Relaxed structures from a DFT study of C at the Σ9 (114)[1-10] symmetric tilt grain boundary in bcc Mo

They can include metastable forms and reference structures, such as a clean host or a free molecule. Learned potentials proposed many of the starting structures, and made any amorphous part.

A periodic cell (1 C and 144 Mo atoms), relaxed in r2SCAN with the first 20 atoms held:
145
Lattice="8.9117 0 0 0 9.4523 0 0 0 27.2938" pbc="T T T"
Mo 1.114 3.699 0.082
Mo 5.57 3.699 0.082
Mo 3.342 8.425 0.082
Mo 7.798 8.425 0.082
Mo 1.114 1.07 0.304
Mo 5.57 1.07 0.304
Mo 3.342 5.796 0.304
Mo 7.798 5.796 0.304
Mo 3.342 3.192 1.466
Mo 7.798 3.192 1.466
Mo 1.114 7.918 1.466
Mo 5.57 7.918 1.466
Mo 3.342 0.528 25.355
Mo 7.798 0.528 25.355
Mo 1.114 5.255 25.355
Mo 5.57 5.255 25.355
Mo 3.342 3.078 26.033
Mo 7.798 3.078 26.033
Mo 1.114 7.804 26.033
Mo 5.57 7.804 26.033
Mo 3.343 0.623 2.083
Mo 7.798 0.623 2.083
Mo 1.114 5.348 2.085
Mo 5.569 5.349 2.084
Mo 1.115 2.656 2.857
Mo 5.571 2.656 2.857
Mo 3.343 7.383 2.856
Mo 7.799 7.382 2.856
Mo 1.115 0.055 3.554
Mo 5.572 0.055 3.554
Mo 3.343 4.781 3.552
Mo 7.799 4.781 3.552
Mo 3.342 2.121 4.343
Mo 7.798 2.122 4.344
Mo 1.115 6.849 4.343
Mo 5.571 6.848 4.342
Mo 1.116 4.245 5.04
Mo 5.571 4.244 5.04
Mo 3.343 8.972 5.042
Mo 7.799 8.973 5.041
Mo 1.115 1.611 5.808
Mo 5.571 1.611 5.809
Mo 3.343 6.34 5.803
Mo 7.798 6.339 5.803
Mo 3.342 3.72 6.517
Mo 7.799 3.72 6.516
Mo 1.115 8.447 6.52
Mo 5.57 8.447 6.521
Mo 3.342 1.074 7.309
Mo 7.798 1.075 7.31
Mo 1.114 5.801 7.306
Mo 5.57 5.801 7.306
Mo 1.114 3.185 8.013
Mo 5.569 3.185 8.013
Mo 3.341 7.913 8.011
Mo 7.797 7.917 8.01
Mo 1.116 0.555 8.777
Mo 5.567 0.555 8.777
Mo 3.341 5.287 8.76
Mo 7.797 5.283 8.763
Mo 3.342 2.674 9.483
Mo 7.798 2.667 9.486
Mo 1.114 7.401 9.484
Mo 5.57 7.401 9.484
Mo 3.342 0.02 10.274
Mo 7.798 0.014 10.281
Mo 1.119 4.737 10.259
Mo 5.564 4.738 10.259
Mo 7.798 6.84 10.948
Mo 1.111 2.145 10.983
Mo 5.575 2.144 10.983
Mo 3.342 6.87 10.976
Mo 3.342 4.167 11.67
Mo 7.799 4.168 11.68
Mo 1.117 8.895 11.712
Mo 5.566 8.895 11.713
Mo 3.342 1.625 12.374
Mo 7.799 1.636 12.398
Mo 1.119 6.314 12.354
Mo 5.567 6.312 12.353
Mo 7.798 8.353 13.445
Mo 1.158 1.032 13.723
Mo 5.529 1.034 13.722
Mo 3.343 5.711 13.702
Mo 7.8 5.702 13.696
Mo 3.338 8.355 13.859
Mo 1.095 3.636 13.968
Mo 5.583 3.637 13.97
Mo 3.341 1.545 15.122
Mo 7.797 1.474 15.125
Mo 1.141 6.245 15.084
Mo 5.54 6.246 15.083
C 7.796 8.781 15.445
Mo 7.796 4.107 15.738
Mo 1.07 8.831 15.737
Mo 5.611 8.832 15.737
Mo 3.34 4.111 15.759
Mo 7.796 6.843 16.435
Mo 1.115 2.077 16.526
Mo 5.565 2.076 16.525
Mo 3.341 6.818 16.486
Mo 1.109 4.692 17.198
Mo 5.571 4.692 17.197
Mo 3.34 9.399 17.201
Mo 7.796 0.026 17.418
Mo 3.341 2.618 18.002
Mo 7.796 2.634 18.003
Mo 1.115 7.336 18.003
Mo 5.567 7.337 18.003
Mo 1.136 0.489 18.727
Mo 5.545 0.489 18.727
Mo 3.341 5.216 18.698
Mo 7.797 5.217 18.705
Mo 1.116 3.117 19.473
Mo 5.568 3.117 19.473
Mo 3.341 7.83 19.463
Mo 7.797 7.815 19.482
Mo 3.341 1.002 20.187
Mo 7.798 1.021 20.23
Mo 1.115 5.723 20.178
Mo 5.568 5.723 20.179
Mo 3.342 3.644 20.977
Mo 7.797 3.647 20.978
Mo 1.115 8.369 20.981
Mo 5.569 8.369 20.981
Mo 1.117 1.532 21.688
Mo 5.566 1.531 21.688
Mo 3.342 6.254 21.678
Mo 7.798 6.253 21.689
Mo 1.115 4.153 22.434
Mo 5.569 4.153 22.434
Mo 3.342 8.876 22.434
Mo 7.798 8.875 22.438
Mo 3.342 2.03 23.156
Mo 7.797 2.034 23.167
Mo 1.114 6.754 23.151
Mo 5.569 6.754 23.151
Mo 3.343 4.687 23.94
Mo 7.799 4.688 23.939
Mo 1.115 9.412 23.944
Mo 5.571 9.412 23.944
Mo 1.116 2.56 24.651
Mo 5.571 2.56 24.651
Mo 3.343 7.286 24.651
Mo 7.799 7.286 24.655

A periodic cell (1 C and 144 Mo atoms), relaxed in r2SCAN with the first 20 atoms held:
145
Lattice="8.9117 0 0 0 9.4523 0 0 0 27.2938" pbc="T T T"
Mo 1.114 3.699 0.082
Mo 5.57 3.699 0.082
Mo 3.342 8.425 0.082
Mo 7.798 8.425 0.082
Mo 1.114 1.07 0.304
Mo 5.57 1.07 0.304
Mo 3.342 5.796 0.304
Mo 7.798 5.796 0.304
Mo 3.342 3.192 1.466
Mo 7.798 3.192 1.466
Mo 1.114 7.918 1.466
Mo 5.57 7.918 1.466
Mo 3.342 0.528 25.355
Mo 7.798 0.528 25.355
Mo 1.114 5.255 25.355
Mo 5.57 5.255 25.355
Mo 3.342 3.078 26.033
Mo 7.798 3.078 26.033
Mo 1.114 7.804 26.033
Mo 5.57 7.804 26.033
Mo 3.342 0.625 2.083
Mo 7.798 0.625 2.084
Mo 1.115 5.351 2.083
Mo 5.57 5.351 2.083
Mo 1.115 2.661 2.857
Mo 5.571 2.661 2.857
Mo 3.343 7.386 2.857
Mo 7.799 7.385 2.857
Mo 1.115 0.061 3.55
Mo 5.571 0.061 3.55
Mo 3.343 4.787 3.554
Mo 7.798 4.787 3.555
Mo 3.342 2.129 4.342
Mo 7.798 2.131 4.343
Mo 1.114 6.856 4.343
Mo 5.57 6.856 4.343
Mo 1.116 4.255 5.041
Mo 5.57 4.255 5.042
Mo 3.342 8.981 5.04
Mo 7.798 8.981 5.04
Mo 1.114 1.625 5.803
Mo 5.571 1.625 5.803
Mo 3.342 6.349 5.803
Mo 7.798 6.347 5.806
Mo 3.342 3.733 6.521
Mo 7.798 3.732 6.524
Mo 1.114 8.459 6.512
Mo 5.57 8.46 6.512
Mo 3.342 1.089 7.305
Mo 7.798 1.089 7.307
Mo 1.113 5.815 7.31
Mo 5.57 5.815 7.31
Mo 1.111 3.202 8.013
Mo 5.571 3.202 8.013
Mo 3.341 7.928 8.01
Mo 7.797 7.933 8.008
Mo 1.109 0.581 8.762
Mo 5.572 0.58 8.762
Mo 3.34 5.297 8.766
Mo 7.796 5.296 8.774
Mo 3.341 2.691 9.486
Mo 7.797 2.695 9.503
Mo 1.115 7.421 9.471
Mo 5.568 7.421 9.471
Mo 3.342 0.032 10.252
Mo 7.798 0.038 10.261
Mo 1.115 4.758 10.279
Mo 5.567 4.758 10.28
Mo 1.107 2.157 10.979
Mo 5.575 2.157 10.978
Mo 3.342 6.889 10.975
Mo 7.798 6.897 10.951
Mo 3.341 4.182 11.691
Mo 7.797 4.207 11.727
Mo 1.111 8.918 11.671
Mo 5.573 8.919 11.673
Mo 3.343 1.591 12.353
Mo 7.799 1.652 12.402
Mo 1.128 6.379 12.352
Mo 5.556 6.38 12.351
Mo 1.153 0.965 13.697
Mo 5.535 0.968 13.698
Mo 1.175 3.634 13.693
Mo 5.501 3.637 13.686
Mo 3.342 5.744 13.722
Mo 7.798 5.852 13.673
Mo 3.339 8.354 13.974
Mo 7.797 8.408 13.973
Mo 7.799 1.351 15.106
Mo 3.342 1.525 15.094
Mo 7.793 3.869 15.146
Mo 1.131 6.258 15.086
Mo 5.55 6.258 15.085
Mo 3.341 4.092 15.742
Mo 1.122 8.776 15.757
Mo 5.559 8.777 15.756
Mo 1.127 2.022 16.467
Mo 5.555 2.022 16.467
Mo 3.341 6.739 16.523
Mo 7.797 6.678 16.51
C 7.796 4.571 17.031
Mo 1.054 4.625 17.165
Mo 5.628 4.626 17.166
Mo 7.797 9.348 17.225
Mo 3.341 9.376 17.204
Mo 7.797 2.61 17.948
Mo 3.341 2.596 17.984
Mo 1.117 7.3 18.011
Mo 5.565 7.3 18.01
Mo 1.11 0.471 18.691
Mo 5.572 0.471 18.691
Mo 3.341 5.178 18.698
Mo 7.798 5.262 18.937
Mo 1.115 3.088 19.463
Mo 5.568 3.088 19.463
Mo 3.341 7.823 19.462
Mo 7.797 7.846 19.479
Mo 3.342 0.985 20.167
Mo 7.797 0.989 20.183
Mo 1.137 5.71 20.201
Mo 5.546 5.71 20.201
Mo 3.341 3.618 20.97
Mo 7.798 3.603 20.998
Mo 1.117 8.358 20.977
Mo 5.566 8.357 20.977
Mo 1.116 1.509 21.677
Mo 5.567 1.509 21.678
Mo 3.342 6.239 21.682
Mo 7.798 6.262 21.737
Mo 1.116 4.137 22.439
Mo 5.568 4.137 22.439
Mo 3.342 8.866 22.432
Mo 7.798 8.87 22.439
Mo 3.342 2.017 23.144
Mo 7.798 2.016 23.16
Mo 1.118 6.747 23.157
Mo 5.566 6.747 23.156
Mo 3.343 4.677 23.94
Mo 7.798 4.678 23.947
Mo 1.115 9.405 23.939
Mo 5.57 9.405 23.939
Mo 1.117 2.553 24.65
Mo 5.569 2.552 24.65
Mo 3.344 7.281 24.656
Mo 7.799 7.283 24.67

A periodic cell (1 C and 144 Mo atoms), relaxed in r2SCAN with the first 20 atoms held:
145
Lattice="8.9117 0 0 0 9.4523 0 0 0 27.2938" pbc="T T T"
Mo 1.114 3.699 0.082
Mo 5.57 3.699 0.082
Mo 3.342 8.425 0.082
Mo 7.798 8.425 0.082
Mo 1.114 1.07 0.304
Mo 5.57 1.07 0.304
Mo 3.342 5.796 0.304
Mo 7.798 5.796 0.304
Mo 3.342 3.192 1.466
Mo 7.798 3.192 1.466
Mo 1.114 7.918 1.466
Mo 5.57 7.918 1.466
Mo 3.342 0.528 25.355
Mo 7.798 0.528 25.355
Mo 1.114 5.255 25.355
Mo 5.57 5.255 25.355
Mo 3.342 3.078 26.033
Mo 7.798 3.078 26.033
Mo 1.114 7.804 26.033
Mo 5.57 7.804 26.033
Mo 3.342 0.623 2.086
Mo 7.798 0.626 2.086
Mo 1.115 5.349 2.082
Mo 5.569 5.349 2.082
Mo 7.799 7.385 2.843
Mo 1.117 2.656 2.858
Mo 5.57 2.656 2.859
Mo 3.343 7.383 2.854
Mo 1.116 0.056 3.554
Mo 5.571 0.056 3.554
Mo 3.343 4.781 3.556
Mo 7.799 4.781 3.551
Mo 7.799 2.12 4.337
Mo 1.119 6.852 4.34
Mo 5.566 6.852 4.34
Mo 3.343 2.123 4.351
Mo 1.117 4.246 5.041
Mo 5.569 4.247 5.041
Mo 3.343 8.974 5.049
Mo 7.798 8.978 5.04
Mo 1.117 1.613 5.813
Mo 5.568 1.613 5.813
Mo 3.343 6.338 5.812
Mo 7.799 6.358 5.761
Mo 3.342 3.717 6.533
Mo 7.799 3.701 6.51
Mo 1.118 8.454 6.518
Mo 5.567 8.454 6.518
Mo 3.343 1.081 7.328
Mo 7.797 1.085 7.309
Mo 1.138 5.805 7.296
Mo 5.546 5.806 7.296
Mo 1.115 3.189 8.024
Mo 5.569 3.189 8.024
Mo 3.342 7.919 8.029
Mo 7.797 7.941 8.007
Mo 7.798 5.358 8.569
Mo 1.11 0.569 8.783
Mo 5.573 0.569 8.784
Mo 3.341 5.274 8.796
Mo 3.342 2.69 9.514
Mo 1.118 7.393 9.481
Mo 5.566 7.393 9.481
Mo 7.798 2.698 9.554
Mo 7.798 9.427 10.237
Mo 3.342 0.01 10.282
Mo 1.053 4.723 10.329
Mo 5.632 4.724 10.329
C 7.798 4.663 10.484
Mo 1.125 2.104 11.024
Mo 5.559 2.104 11.024
Mo 3.343 6.837 10.992
Mo 7.799 6.762 11.026
Mo 3.343 4.161 11.725
Mo 1.134 8.853 11.691
Mo 5.551 8.854 11.692
Mo 7.799 3.878 12.347
Mo 7.799 1.375 12.359
Mo 3.343 1.602 12.394
Mo 1.156 6.349 12.41
Mo 5.531 6.35 12.409
Mo 1.153 0.964 13.745
Mo 5.533 0.964 13.745
Mo 3.345 5.73 13.763
Mo 7.798 5.875 13.776
Mo 1.139 3.645 13.925
Mo 5.54 3.642 13.918
Mo 3.339 8.349 13.91
Mo 7.796 8.417 14.122
Mo 3.341 1.536 15.135
Mo 7.797 1.58 15.08
Mo 1.128 6.282 15.147
Mo 5.554 6.284 15.148
Mo 7.797 4.143 15.725
Mo 3.341 4.113 15.795
Mo 1.111 8.847 15.777
Mo 5.569 8.848 15.778
Mo 1.106 2.083 16.507
Mo 5.575 2.082 16.509
Mo 3.341 6.807 16.539
Mo 7.796 6.811 16.558
Mo 1.112 4.674 17.219
Mo 5.569 4.674 17.219
Mo 3.34 9.408 17.229
Mo 7.797 9.414 17.236
Mo 3.341 2.607 18.014
Mo 7.797 2.609 17.996
Mo 1.114 7.335 18.024
Mo 5.568 7.335 18.024
Mo 1.113 0.488 18.715
Mo 5.568 0.489 18.716
Mo 3.341 5.208 18.727
Mo 7.797 5.205 18.715
Mo 1.112 3.107 19.473
Mo 5.571 3.107 19.473
Mo 3.341 7.836 19.486
Mo 7.797 7.842 19.486
Mo 3.342 0.998 20.191
Mo 7.798 1 20.194
Mo 1.113 5.723 20.188
Mo 5.571 5.723 20.188
Mo 3.342 3.639 20.982
Mo 7.798 3.64 20.979
Mo 1.115 8.367 20.985
Mo 5.57 8.367 20.985
Mo 1.113 1.527 21.686
Mo 5.571 1.527 21.687
Mo 3.342 6.253 21.691
Mo 7.798 6.251 21.689
Mo 1.115 4.148 22.438
Mo 5.57 4.148 22.438
Mo 3.342 8.877 22.439
Mo 7.798 8.876 22.44
Mo 3.342 2.027 23.156
Mo 7.798 2.028 23.156
Mo 1.114 6.753 23.155
Mo 5.57 6.753 23.156
Mo 3.342 4.686 23.944
Mo 7.799 4.686 23.941
Mo 1.115 9.411 23.944
Mo 5.571 9.411 23.944
Mo 1.115 2.56 24.652
Mo 5.57 2.56 24.652
Mo 3.343 7.285 24.654
Mo 7.799 7.285 24.653

A periodic cell (1 C and 144 Mo atoms), relaxed in r2SCAN with the first 20 atoms held:
145
Lattice="8.9117 0 0 0 9.4523 0 0 0 27.2938" pbc="T T T"
Mo 1.114 3.699 0.082
Mo 5.57 3.699 0.082
Mo 3.342 8.425 0.082
Mo 7.798 8.425 0.082
Mo 1.114 1.07 0.304
Mo 5.57 1.07 0.304
Mo 3.342 5.796 0.304
Mo 7.798 5.796 0.304
Mo 3.342 3.192 1.466
Mo 7.798 3.192 1.466
Mo 1.114 7.918 1.466
Mo 5.57 7.918 1.466
Mo 3.342 0.528 25.355
Mo 7.798 0.528 25.355
Mo 1.114 5.255 25.355
Mo 5.57 5.255 25.355
Mo 3.342 3.078 26.033
Mo 7.798 3.078 26.033
Mo 1.114 7.804 26.033
Mo 5.57 7.804 26.033
Mo 3.344 0.621 2.086
Mo 7.799 0.622 2.085
Mo 1.116 5.348 2.085
Mo 5.572 5.348 2.085
Mo 1.117 2.654 2.856
Mo 5.572 2.655 2.857
Mo 3.344 7.38 2.859
Mo 7.8 7.381 2.858
Mo 1.117 0.054 3.552
Mo 5.573 0.055 3.551
Mo 3.345 4.779 3.555
Mo 7.802 4.78 3.554
Mo 3.345 2.122 4.346
Mo 7.801 2.12 4.344
Mo 1.118 6.845 4.344
Mo 5.572 6.846 4.343
Mo 1.118 4.242 5.043
Mo 5.573 4.243 5.043
Mo 3.346 8.969 5.042
Mo 7.802 8.967 5.041
Mo 1.118 1.609 5.806
Mo 5.574 1.611 5.806
Mo 3.347 6.331 5.815
Mo 7.803 6.334 5.806
Mo 3.346 3.716 6.524
Mo 7.802 3.717 6.518
Mo 1.118 8.443 6.516
Mo 5.575 8.447 6.513
Mo 3.345 1.069 7.312
Mo 7.8 1.071 7.31
Mo 1.122 5.794 7.31
Mo 5.574 5.796 7.309
Mo 1.119 3.181 8.013
Mo 5.569 3.181 8.017
Mo 3.349 7.91 8.01
Mo 7.804 7.91 8.009
Mo 1.12 0.553 8.767
Mo 5.569 0.559 8.764
Mo 3.352 5.265 8.795
Mo 7.802 5.276 8.758
Mo 3.336 2.669 9.498
Mo 7.799 2.661 9.479
Mo 1.123 7.396 9.484
Mo 5.581 7.407 9.462
Mo 3.347 0.015 10.267
Mo 7.797 0.007 10.264
Mo 1.127 4.726 10.263
Mo 5.566 4.721 10.265
Mo 1.115 2.123 10.986
Mo 5.548 2.144 10.99
Mo 3.368 6.867 10.962
Mo 7.835 6.856 10.957
Mo 7.794 4.157 11.675
Mo 1.126 8.861 11.681
Mo 5.577 8.897 11.692
Mo 3.319 4.18 11.853
Mo 5.724 6.35 12.291
Mo 3.33 1.601 12.37
Mo 7.78 1.57 12.354
Mo 1.154 6.279 12.368
Mo 1.085 0.92 13.71
Mo 5.577 1.023 13.719
Mo 7.819 5.761 13.741
Mo 3.643 6.139 13.674
Mo 0.672 3.506 13.764
C 2.164 4.785 13.755
Mo 5.657 3.677 13.886
Mo 7.817 8.383 13.984
Mo 3.345 8.578 14.158
Mo 7.775 1.539 15.137
Mo 3.32 1.602 15.108
Mo 1.163 6.262 15.115
Mo 5.666 6.338 15.156
Mo 3.315 4.174 15.592
Mo 7.777 4.138 15.802
Mo 1.102 8.856 15.804
Mo 5.573 8.886 15.789
Mo 1.103 2.099 16.502
Mo 5.544 2.111 16.501
Mo 3.361 6.832 16.527
Mo 7.815 6.815 16.543
Mo 1.116 4.689 17.221
Mo 5.551 4.688 17.21
Mo 3.337 9.438 17.241
Mo 7.788 9.419 17.232
Mo 3.327 2.622 18.003
Mo 7.788 2.616 18.019
Mo 1.114 7.341 18.005
Mo 5.569 7.349 18.029
Mo 1.109 0.5 18.719
Mo 5.564 0.503 18.719
Mo 3.339 5.211 18.686
Mo 7.793 5.224 18.727
Mo 1.11 3.119 19.468
Mo 5.561 3.122 19.464
Mo 3.341 7.848 19.479
Mo 7.796 7.847 19.483
Mo 3.338 1.012 20.194
Mo 7.792 1.011 20.19
Mo 1.115 5.731 20.183
Mo 5.564 5.731 20.184
Mo 3.34 3.648 20.977
Mo 7.795 3.65 20.981
Mo 1.111 8.374 20.979
Mo 5.568 8.378 20.984
Mo 1.113 1.534 21.687
Mo 5.566 1.534 21.687
Mo 3.34 6.255 21.677
Mo 7.795 6.26 21.686
Mo 1.112 4.156 22.433
Mo 5.568 4.155 22.433
Mo 3.341 8.881 22.438
Mo 7.798 8.882 22.438
Mo 3.34 2.034 23.154
Mo 7.797 2.033 23.155
Mo 1.114 6.756 23.154
Mo 5.568 6.757 23.154
Mo 3.341 4.689 23.942
Mo 7.798 4.689 23.944
Mo 1.114 9.415 23.942
Mo 5.569 9.416 23.943
Mo 3.342 7.288 24.649
Mo 1.115 2.563 24.652
Mo 5.57 2.562 24.652
Mo 7.798 7.289 24.651

A periodic cell (1 C and 144 Mo atoms), relaxed in r2SCAN with the first 20 atoms held:
145
Lattice="8.9117 0 0 0 9.4523 0 0 0 27.2938" pbc="T T T"
Mo 1.114 3.699 0.082
Mo 5.57 3.699 0.082
Mo 3.342 8.425 0.082
Mo 7.798 8.425 0.082
Mo 1.114 1.07 0.304
Mo 5.57 1.07 0.304
Mo 3.342 5.796 0.304
Mo 7.798 5.796 0.304
Mo 3.342 3.192 1.466
Mo 7.798 3.192 1.466
Mo 1.114 7.918 1.466
Mo 5.57 7.918 1.466
Mo 3.342 0.528 25.355
Mo 7.798 0.528 25.355
Mo 1.114 5.255 25.355
Mo 5.57 5.255 25.355
Mo 3.342 3.078 26.033
Mo 7.798 3.078 26.033
Mo 1.114 7.804 26.033
Mo 5.57 7.804 26.033
Mo 3.342 0.622 2.087
Mo 7.798 0.622 2.088
Mo 1.115 5.348 2.085
Mo 5.569 5.349 2.085
Mo 1.115 2.656 2.858
Mo 5.571 2.656 2.859
Mo 3.343 7.383 2.858
Mo 7.799 7.381 2.855
Mo 1.115 0.054 3.554
Mo 5.571 0.054 3.554
Mo 3.343 4.781 3.555
Mo 7.798 4.782 3.555
Mo 3.342 2.121 4.344
Mo 7.798 2.123 4.343
Mo 1.114 6.849 4.344
Mo 5.57 6.85 4.344
Mo 1.115 4.245 5.041
Mo 5.57 4.245 5.041
Mo 3.342 8.971 5.045
Mo 7.798 8.971 5.047
Mo 1.114 1.613 5.809
Mo 5.57 1.613 5.809
Mo 3.343 6.339 5.807
Mo 7.798 6.339 5.804
Mo 3.342 3.722 6.521
Mo 7.798 3.72 6.518
Mo 1.114 8.447 6.522
Mo 5.57 8.447 6.523
Mo 3.342 1.073 7.314
Mo 7.798 1.074 7.307
Mo 1.113 5.804 7.309
Mo 5.57 5.804 7.309
Mo 1.113 3.186 8.013
Mo 5.569 3.186 8.013
Mo 3.341 7.912 8.02
Mo 7.797 7.918 8.024
Mo 1.115 0.556 8.776
Mo 5.565 0.556 8.776
Mo 3.341 5.287 8.768
Mo 7.797 5.288 8.764
Mo 3.342 2.676 9.487
Mo 7.797 2.658 9.483
Mo 1.117 7.399 9.493
Mo 5.566 7.399 9.493
Mo 3.342 0.012 10.28
Mo 1.116 4.747 10.266
Mo 5.567 4.746 10.266
Mo 7.797 9.451 10.27
Mo 1.115 2.138 10.976
Mo 5.569 2.138 10.977
Mo 3.342 6.868 10.996
Mo 7.798 6.876 10.991
Mo 7.798 4.195 11.635
Mo 3.342 4.172 11.676
Mo 1.107 8.89 11.707
Mo 5.576 8.891 11.707
Mo 3.342 1.613 12.368
Mo 7.798 1.642 12.404
Mo 1.115 6.333 12.383
Mo 5.569 6.334 12.383
Mo 1.17 0.95 13.737
Mo 5.517 0.951 13.737
C 7.797 3.468 13.745
Mo 3.344 5.689 13.745
Mo 7.798 5.709 13.745
Mo 1.036 3.581 13.775
Mo 5.643 3.583 13.772
Mo 3.337 8.345 13.805
Mo 7.796 8.399 13.828
Mo 3.341 1.576 15.121
Mo 7.796 1.608 15.081
Mo 1.118 6.291 15.115
Mo 5.565 6.292 15.115
Mo 3.341 4.129 15.806
Mo 1.104 8.847 15.766
Mo 5.576 8.847 15.766
Mo 7.797 4.158 15.858
Mo 1.114 2.088 16.512
Mo 5.567 2.088 16.512
Mo 3.341 6.815 16.505
Mo 7.796 6.821 16.509
Mo 1.117 4.689 17.228
Mo 5.564 4.689 17.227
Mo 3.34 9.41 17.204
Mo 7.796 9.398 17.212
Mo 3.341 2.614 18.008
Mo 7.797 2.598 18.01
Mo 1.117 7.34 18.003
Mo 5.566 7.339 18.003
Mo 1.115 0.488 18.71
Mo 5.567 0.489 18.71
Mo 3.341 5.22 18.725
Mo 7.797 5.222 18.731
Mo 1.114 3.111 19.476
Mo 5.57 3.111 19.475
Mo 3.342 7.838 19.47
Mo 7.797 7.843 19.468
Mo 3.342 0.999 20.178
Mo 7.798 0.999 20.185
Mo 1.114 5.729 20.184
Mo 5.569 5.729 20.184
Mo 3.342 3.643 20.98
Mo 7.798 3.641 20.981
Mo 1.114 8.369 20.976
Mo 5.57 8.37 20.977
Mo 1.113 1.529 21.684
Mo 5.57 1.528 21.684
Mo 3.342 6.257 21.688
Mo 7.798 6.256 21.69
Mo 1.115 4.151 22.438
Mo 5.569 4.151 22.438
Mo 3.342 8.877 22.434
Mo 7.798 8.878 22.433
Mo 3.342 2.026 23.152
Mo 7.798 2.027 23.153
Mo 1.114 6.755 23.152
Mo 5.57 6.755 23.152
Mo 3.343 4.686 23.942
Mo 7.798 4.686 23.942
Mo 1.114 9.412 23.942
Mo 5.571 9.411 23.941
Mo 1.115 2.559 24.651
Mo 5.57 2.559 24.651
Mo 3.343 7.286 24.653
Mo 7.799 7.285 24.655

A slab (1 C and 143 Mo atoms), relaxed in r2SCAN with the first 20 atoms held:
144
Lattice="8.9117 0 0 0 9.4523 0 0 0 38.85" pbc="T T F"
Mo 3.34 0.533 18.124
Mo 7.796 0.533 18.124
Mo 1.112 5.259 18.124
Mo 5.568 5.259 18.124
Mo 3.34 3.082 18.81
Mo 7.796 3.082 18.81
Mo 1.112 7.808 18.81
Mo 5.568 7.808 18.81
Mo 1.112 3.729 20.151
Mo 5.568 3.729 20.151
Mo 3.34 8.455 20.151
Mo 7.796 8.455 20.151
Mo 1.112 1.107 20.379
Mo 5.568 1.107 20.379
Mo 3.34 5.833 20.379
Mo 7.796 5.833 20.379
Mo 3.34 3.213 21.536
Mo 7.796 3.213 21.536
Mo 1.112 7.939 21.536
Mo 5.568 7.939 21.536
Mo 1.112 1.05 6.496
Mo 5.567 1.05 6.496
Mo 3.34 5.776 6.496
Mo 7.795 5.776 6.496
Mo 1.11 3.508 7.136
Mo 5.566 3.508 7.136
Mo 3.338 8.235 7.136
Mo 7.794 8.235 7.136
Mo 3.338 1.496 7.759
Mo 7.794 1.496 7.759
Mo 1.11 6.222 7.758
Mo 5.566 6.222 7.758
Mo 3.339 4.136 8.453
Mo 7.795 4.136 8.453
Mo 1.111 8.862 8.453
Mo 5.567 8.862 8.453
Mo 1.111 2.075 9.286
Mo 5.567 2.075 9.286
Mo 3.339 6.801 9.286
Mo 7.795 6.801 9.286
Mo 1.11 4.683 10.005
Mo 5.566 4.683 10.005
Mo 3.338 9.409 10.005
Mo 7.794 9.409 10.005
Mo 3.339 2.57 10.749
Mo 7.795 2.57 10.749
Mo 1.111 7.296 10.749
Mo 5.567 7.296 10.749
Mo 1.111 0.455 11.473
Mo 5.567 0.455 11.473
Mo 3.339 5.181 11.473
Mo 7.795 5.181 11.473
Mo 1.111 3.089 12.247
Mo 5.567 3.089 12.247
Mo 3.339 7.815 12.247
Mo 7.795 7.815 12.247
Mo 3.339 0.99 12.961
Mo 7.795 0.99 12.961
Mo 1.111 5.716 12.961
Mo 5.567 5.716 12.961
Mo 3.339 3.628 13.723
Mo 7.795 3.628 13.724
Mo 1.111 8.354 13.724
Mo 5.567 8.354 13.724
Mo 1.112 1.516 14.447
Mo 5.567 1.516 14.447
Mo 3.34 6.242 14.447
Mo 7.795 6.243 14.447
Mo 1.112 4.141 15.204
Mo 5.568 4.141 15.204
Mo 3.34 8.867 15.204
Mo 7.796 8.867 15.204
Mo 3.341 2.019 15.926
Mo 7.796 2.019 15.926
Mo 1.113 6.745 15.926
Mo 5.569 6.746 15.926
Mo 3.341 4.676 16.703
Mo 7.797 4.676 16.703
Mo 1.113 9.402 16.703
Mo 5.569 9.402 16.703
Mo 1.113 2.556 17.424
Mo 5.569 2.556 17.424
Mo 3.341 7.282 17.424
Mo 7.797 7.282 17.424
Mo 3.34 0.646 22.167
Mo 7.796 0.646 22.169
Mo 1.111 5.374 22.163
Mo 5.569 5.374 22.164
Mo 1.113 2.683 22.932
Mo 5.568 2.683 22.932
Mo 3.341 7.411 22.928
Mo 7.797 7.409 22.933
Mo 1.113 0.083 23.63
Mo 5.568 0.082 23.63
Mo 3.34 4.813 23.628
Mo 7.796 4.81 23.629
Mo 3.339 2.154 24.422
Mo 7.795 2.153 24.423
Mo 1.11 6.882 24.423
Mo 5.569 6.882 24.423
Mo 1.108 4.279 25.13
Mo 5.57 4.279 25.131
Mo 3.339 9.001 25.138
Mo 7.795 9.003 25.139
Mo 1.108 1.642 25.887
Mo 5.57 1.642 25.887
Mo 3.338 6.374 25.874
Mo 7.795 6.373 25.887
Mo 3.339 3.762 26.581
Mo 7.795 3.753 26.6
Mo 1.113 8.479 26.602
Mo 5.565 8.479 26.602
Mo 3.339 1.097 27.379
Mo 7.794 1.11 27.393
Mo 1.11 5.84 27.385
Mo 5.568 5.841 27.385
Mo 1.099 3.233 28.091
Mo 5.578 3.232 28.091
Mo 3.338 7.966 28.117
Mo 7.795 7.953 28.108
Mo 3.338 5.371 28.836
Mo 1.113 0.628 28.872
Mo 5.562 0.629 28.871
Mo 7.793 5.341 28.855
Mo 3.338 2.758 29.446
Mo 7.794 2.723 29.574
Mo 1.114 7.466 29.573
Mo 5.563 7.466 29.573
Mo 7.794 0.075 30.405
Mo 1.127 4.779 30.399
Mo 5.55 4.778 30.399
Mo 3.337 0.109 30.477
Mo 1.181 2.125 31.106
Mo 5.494 2.125 31.105
Mo 3.338 6.859 31.105
Mo 7.794 6.86 31.094
C 3.338 2.004 31.526
Mo 3.338 4.095 31.659
Mo 7.794 4.13 31.706
Mo 1.064 8.838 31.723
Mo 5.612 8.836 31.722
Mo 7.793 1.683 32.355
Mo 1.113 6.395 32.352
Mo 5.563 6.396 32.353
